Relaxed point defects in H2C5Si5 (P3m1)

Each is one defect in a periodic cell, named by the atoms that it adds and removes. Nearby atoms may have rearranged, and its site needn't be the most stable one. Unless it was free, the lattice is the bulk crystal's, which may come from another functional.

One interstitial H atom (C95H39Si95, charge -1), relaxed in r2SCAN+rVV10:
229
Lattice="10.7779 8.0005 0 -1.5397 13.3342 0 3.0794 0 14.9639" pbc="T T T"
H 1.538 2.665 0.025
H -0.003 5.331 0.024
H 3.079 5.332 0.024
H 6.155 5.335 0.024
H 1.54 7.999 0.024
H 4.62 7.996 0.024
H 7.697 7.999 0.009
H 10.775 7.996 0.026
H -0.002 10.667 0.025
H 3.078 10.666 0.025
H 6.162 10.666 0.024
H 9.232 10.665 0.025
H 1.537 13.332 0.024
H 4.618 13.333 0.024
H 7.697 13.33 0.024
H 3.078 16.001 0.024
H 6.158 16 0.024
H 9.237 16.002 0.024
H 7.699 18.671 0.024
C 1.538 2.665 1.128
C -0.002 5.332 1.127
C 3.078 5.332 1.127
C 6.157 5.332 1.127
C 1.539 7.999 1.127
C 4.618 7.999 1.127
C 7.697 7.999 1.116
C 10.776 7.999 1.129
C -0.002 10.666 1.128
C 3.078 10.666 1.128
C 6.157 10.666 1.127
C 9.236 10.665 1.128
C 1.538 13.333 1.127
C 4.618 13.333 1.127
C 7.697 13.333 1.127
C 3.078 16 1.127
C 6.157 16 1.127
C 9.237 16 1.127
C 7.697 18.667 1.127
Si 1.537 0.887 1.711
Si -0.003 3.554 1.71
Si 3.077 3.554 1.71
Si 1.538 6.221 1.709
Si 4.618 6.222 1.709
Si 7.697 6.224 1.706
Si -0.001 8.888 1.71
Si 3.079 8.888 1.709
Si 6.16 8.887 1.705
Si 9.234 8.887 1.707
Si 1.538 11.555 1.71
Si 4.619 11.555 1.709
Si 7.697 11.554 1.71
Si 3.077 14.222 1.709
Si 6.157 14.222 1.71
Si 9.236 14.222 1.709
Si 4.617 16.89 1.709
Si 7.697 16.891 1.71
Si 9.236 19.556 1.712
C 1.538 0.888 3.612
C 3.078 3.555 3.611
C 1.539 6.222 3.61
C 4.619 6.222 3.611
C 7.699 6.223 3.609
C 0 8.89 3.611
C 3.08 8.889 3.611
C 6.16 8.888 3.609
C 9.238 8.888 3.611
C 1.539 11.557 3.611
C 4.618 11.556 3.61
C 7.699 11.555 3.611
C 10.778 11.555 3.611
C 3.078 14.223 3.611
C 6.159 14.223 3.611
C 9.238 14.222 3.61
C 4.619 16.89 3.61
C 7.699 16.89 3.611
C 9.238 19.558 3.613
Si 1.539 2.666 4.233
Si 3.079 5.333 4.231
Si 6.16 5.334 4.23
Si 1.54 8.001 4.23
Si 4.62 8 4.23
Si 7.7 8 4.232
Si 10.777 8.001 4.236
Si -0.001 10.668 4.233
Si 3.079 10.667 4.231
Si 6.159 10.666 4.229
Si 9.239 10.665 4.233
Si 1.538 13.334 4.233
Si 4.619 13.334 4.23
Si 7.699 13.333 4.23
Si 10.778 13.333 4.231
Si 3.079 16.001 4.23
Si 6.159 16.002 4.231
Si 9.238 16.001 4.23
Si 7.698 18.669 4.232
C 1.54 2.665 6.125
C 4.621 2.668 6.121
C 3.079 5.333 6.123
C 6.161 5.335 6.123
C 1.54 8.002 6.123
C 4.621 8 6.123
C 7.701 8.001 6.125
C 10.779 8.001 6.127
C 3.079 10.669 6.123
C 6.159 10.668 6.121
C 9.24 10.666 6.125
C 1.539 13.335 6.125
C 4.618 13.335 6.123
C 7.7 13.333 6.123
C 10.779 13.333 6.123
C 6.161 16.003 6.123
C 9.24 16.001 6.121
C 7.701 18.67 6.125
C 10.777 18.67 6.125
Si 3.081 1.779 6.746
Si 1.54 4.443 6.746
Si 4.621 4.446 6.742
Si 3.081 7.112 6.742
Si 6.163 7.112 6.747
Si 1.539 9.781 6.746
Si 4.619 9.779 6.742
Si 7.699 9.779 6.745
Si 3.078 12.446 6.747
Si 6.159 12.445 6.741
Si 9.241 12.443 6.746
Si 4.621 15.113 6.742
Si 7.701 15.112 6.742
Si 10.779 15.112 6.742
Si 6.162 17.782 6.747
Si 9.239 17.779 6.746
Si 9.241 7.113 6.754
Si 10.779 9.777 6.755
Si -0.001 12.447 6.755
C 3.083 1.78 8.633
C 1.541 4.443 8.635
C 4.623 4.448 8.633
C 7.702 4.447 8.635
C 3.081 7.113 8.633
C 6.162 7.114 8.635
C 9.244 7.114 8.644
C 1.539 9.781 8.635
C 4.617 9.78 8.633
C 7.698 9.78 8.633
C 10.779 9.774 8.645
C 3.079 12.448 8.636
C 6.158 12.447 8.632
C 9.24 12.443 8.635
C 4.623 15.115 8.633
C 7.701 15.111 8.632
C 10.78 15.11 8.633
C 9.24 17.778 8.633
C 10.775 20.449 8.644
Si 3.083 3.556 9.259
Si 6.163 3.56 9.259
Si 1.542 6.22 9.258
Si 4.624 6.227 9.258
Si 7.709 6.229 9.279
Si 3.077 8.892 9.259
Si 6.16 8.892 9.259
Si 9.236 8.891 9.283
Si 12.322 8.892 9.284
Si 10.78 11.548 9.278
Si 1.533 11.562 9.278
Si 4.617 11.558 9.259
Si 7.699 11.556 9.259
Si 3.081 14.226 9.259
Si 6.161 14.224 9.257
Si 9.241 14.22 9.259
Si 7.702 16.89 9.259
Si 10.779 16.89 9.259
Si 9.24 19.554 9.283
C 3.084 3.562 11.157
C 6.162 3.562 11.158
C 4.625 6.229 11.157
C 7.722 6.236 11.159
C 3.075 8.892 11.157
C 6.154 8.891 11.156
C 9.212 8.906 11.17
C 12.344 8.905 11.173
C 10.78 11.533 11.158
C 1.521 11.571 11.158
C 4.616 11.557 11.158
C 7.694 11.564 11.157
C 3.089 14.226 11.158
C 6.161 14.224 11.157
C 9.243 14.22 11.158
C 12.322 14.219 11.157
C 7.697 16.884 11.157
C 10.782 16.885 11.157
C 9.24 19.527 11.169
Si 3.09 1.784 11.762
Si 4.621 4.452 11.757
Si 7.706 4.468 11.754
Si 3.082 7.113 11.757
Si 6.182 7.108 11.755
Si 1.535 9.801 11.754
Si 4.616 9.777 11.757
Si 7.691 9.785 11.761
Si 3.061 12.442 11.755
Si 6.155 12.447 11.757
Si 9.255 12.431 11.754
Si 12.304 12.431 11.755
Si 4.624 15.117 11.757
Si 7.702 15.11 11.757
Si 10.784 15.11 11.757
Si 9.239 17.77 11.761
Si 9.316 7.156 11.876
Si 10.777 9.698 11.871
Si 10.708 20.485 11.87
H 10.77 7.997 12.764
H 3.122 1.803 13.26
H 7.703 4.443 13.252
H 4.628 4.453 13.254
H 8.996 6.968 13.325
H 3.083 7.114 13.254
H 6.159 7.119 13.252
H 4.614 9.783 13.254
H 7.663 9.802 13.259
H 10.774 10.057 13.322
H 9.236 12.448 13.252
H 12.326 12.448 13.253
H 3.085 12.452 13.253
H 6.154 12.451 13.255
H 4.627 15.12 13.255
H 7.702 15.108 13.254
H 10.783 15.106 13.254
H 9.241 17.741 13.259
H 12.318 17.777 13.252
H 11.014 20.303 13.322
